Relaxed surfaces of Cs2Sn2O3 (R-3m)

Miller indices refer to the conventional cell with roughly a = 6.2 Å, c = 16.2 Å. A slab's termination, or an adsorbate's site, needn't be the most stable one. Unless it was free, the lattice is the bulk crystal's, which may come from another functional.

A (0001) slab (12 Cs, 18 O and 12 Sn atoms), relaxed in r2SCAN:
42
Lattice="6.244 0 0 0 10.815 0 0 0 32.7138" pbc="T T F"
Cs 0 0.051 8.317
Sn 3.122 8.951 9.839
Sn 0 3.637 9.9
O 0 1.739 10.801
O 1.537 9.931 10.757
O 4.707 9.931 10.757
Cs 0 7.153 10.891
O 1.52 4.458 11.023
O 4.724 4.458 11.023
O 3.122 7.274 11.002
Cs 3.122 1.831 11.076
Sn 3.122 5.408 11.904
Sn 0 10.783 11.851
Cs 0 3.608 13.64
Cs 3.122 8.999 13.615
Sn 0 7.202 15.331
Sn 3.122 1.809 15.369
O 1.564 8.119 16.324
O 4.68 8.119 16.324
Cs 0 0 16.357
O 3.122 0 16.357
O 1.564 2.696 16.39
O 4.68 2.696 16.39
O 0 5.407 16.357
Cs 3.122 5.407 16.357
Sn 3.122 9.006 17.345
Sn 0 3.613 17.383
Cs 3.122 1.816 19.099
Cs 0 7.207 19.073
Sn 3.122 5.407 20.81
Sn 0 0.032 20.862
Cs 3.122 8.984 21.638
O 3.122 3.541 21.712
O 1.52 6.357 21.69
O 4.724 6.357 21.69
Cs 0 3.662 21.823
O 0 9.076 21.913
O 1.537 0.884 21.957
O 4.707 0.884 21.957
Sn 0 7.178 22.814
Sn 3.122 1.864 22.875
Cs 0 10.764 24.397

A (0001) slab (6 Cs, 9 O and 6 Sn atoms), relaxed in r2SCAN with the first 7 atoms held:
21
Lattice="6.244 0 0 -3.122 5.4075 0 0 0 31.0006" pbc="T T F"
Sn 0 3.605 13.635
O 0 1.802 14.644
Cs 3.122 1.802 14.644
O -1.561 4.506 14.644
O 1.561 4.506 14.644
Sn 0 0 15.653
Cs 0 3.605 17.366
Sn 0 0 8.209
Cs 0 3.605 8.524
O 1.531 0.884 9.27
O 4.713 0.884 9.27
O 3.122 3.639 9.27
Sn 3.122 1.802 10.153
Cs 0 0 11.787
Sn 3.122 1.802 19.273
Cs 0 0 19.841
O 3.122 0.028 20.346
O 1.585 2.69 20.346
O 4.659 2.69 20.346
Sn 0 3.605 21.298
Cs 3.122 1.802 22.894

A (01-15) slab (16 Cs, 24 O and 16 Sn atoms), relaxed in r2SCAN:
56
Lattice="6.244 0 0 0 21.0588 0 0 0 27.5645" pbc="T T F"
Cs 0 20.901 7.964
O 3.122 0.228 8.547
Sn 0 9.231 9.139
Sn 0 17.489 9.142
Sn 3.122 6.903 9.214
Cs 3.122 2.81 9.488
Cs 0 13.639 9.624
O 1.487 18.784 9.672
O 4.757 18.784 9.672
O 1.526 8.139 9.785
O 4.718 8.139 9.785
Sn 3.122 20.043 10.069
O 0 16.325 10.918
O 3.122 5.862 10.982
Cs 3.122 16.59 11.047
Cs 0 6.01 11.298
Sn 0 2.231 11.951
Sn 3.122 12.806 11.969
O 1.559 3.533 12.328
O 4.685 3.533 12.328
O 1.538 14.076 12.276
O 4.706 14.076 12.276
Cs 0 19.341 12.321
Cs 3.122 8.929 12.372
Sn 3.122 4.794 12.745
Sn 0 15.401 12.735
Cs 3.122 1.096 13.574
O 0 1.273 13.782
O 3.122 11.801 13.782
Cs 0 11.979 13.991
Sn 0 8.28 14.819
Sn 3.122 18.732 14.829
Cs 0 4.145 15.193
O 1.563 9.541 15.236
O 4.681 9.541 15.236
Cs 3.122 14.792 15.243
O 1.584 20.058 15.289
O 4.66 20.058 15.289
Sn 0 0.268 15.595
Sn 3.122 10.843 15.613
Cs 3.122 7.064 16.267
Cs 0 17.543 16.518
O 0 7.213 16.583
O 3.122 17.808 16.646
Sn 0 14.09 17.495
O 1.596 4.935 17.779
O 4.648 4.935 17.779
O 1.635 15.349 17.893
O 4.609 15.349 17.893
Cs 3.122 20.494 17.941
Cs 0 10.264 18.076
Sn 3.122 3.843 18.426
Sn 0 6.171 18.35
Sn 3.122 16.645 18.422
O 0 12.846 19.017
Cs 3.122 13.233 19.6

A (10-17) slab (20 Cs, 30 O and 20 Sn atoms), relaxed in r2SCAN with the first 24 atoms held:
70
Lattice="12.4881 0 0 -3.122 13.7421 0 0 0 27.0922" pbc="T T F"
Sn 0 1.757 11.616
Sn 6.244 1.757 11.616
O 1.561 6.295 12.475
O 4.683 6.295 12.475
O 7.805 6.295 12.475
O 10.927 6.295 12.475
Cs 0 13.166 12.475
Cs 6.244 13.166 12.475
Sn 3.122 10.832 13.334
Sn 9.366 10.832 13.334
Cs 0 8.777 13.546
O 3.122 8.777 13.546
Cs 6.244 8.777 13.546
O 9.366 8.777 13.546
Sn 3.122 6.722 13.759
Sn 9.366 6.722 13.759
Cs 0 4.389 14.617
Cs 6.244 4.389 14.617
O -1.561 11.26 14.617
O 1.561 11.26 14.617
O 4.683 11.26 14.617
O 7.805 11.26 14.617
Sn 3.122 2.055 15.476
Sn 9.366 2.055 15.476
Cs -0.022 3.177 8.342
Cs 3.024 12.906 8.647
Sn 9.313 1.035 9.037
Sn 3.113 0.982 9.056
O 1.819 10.348 9.105
Sn -0.057 10.679 9.066
O -0.133 12.676 9.343
O 6.159 12.729 9.284
Sn 5.899 10.734 9.373
Cs 9.208 12.465 9.541
O 1.491 1.424 10.257
O 10.96 1.386 10.281
Cs 3.105 8.146 10.29
O 4.619 1.284 10.419
O 7.834 1.338 10.397
Cs 9.165 8.211 10.424
O 7.291 10.331 10.635
Sn 6.234 5.821 11.191
Sn -0.009 5.872 11.196
O -0.019 3.812 11.369
Cs 3.152 3.74 11.6
Cs 9.326 3.747 11.604
O 6.229 3.81 11.577
O 3.1 -0.001 15.516
Cs 0.029 0.058 15.518
Cs 6.205 0.079 15.465
O 9.348 0.003 15.716
Sn -0.009 11.731 15.908
Sn 6.235 11.684 15.888
O 7.337 7.245 16.512
O 1.488 2.529 16.659
O 4.702 2.474 16.706
Cs 9.241 9.342 16.671
O 7.836 2.423 16.812
O 10.858 2.378 16.839
Cs 3.036 9.413 16.812
Cs 9.2 5.086 17.564
O -0.137 4.878 17.712
Sn 5.899 6.831 17.717
O 6.155 4.834 17.82
Sn -0.009 2.837 18.032
Sn -0.065 6.868 18.045
O 1.811 7.196 18.008
Sn 6.19 2.782 18.057
Cs 3.028 4.647 18.447
Cs 9.334 0.635 18.747
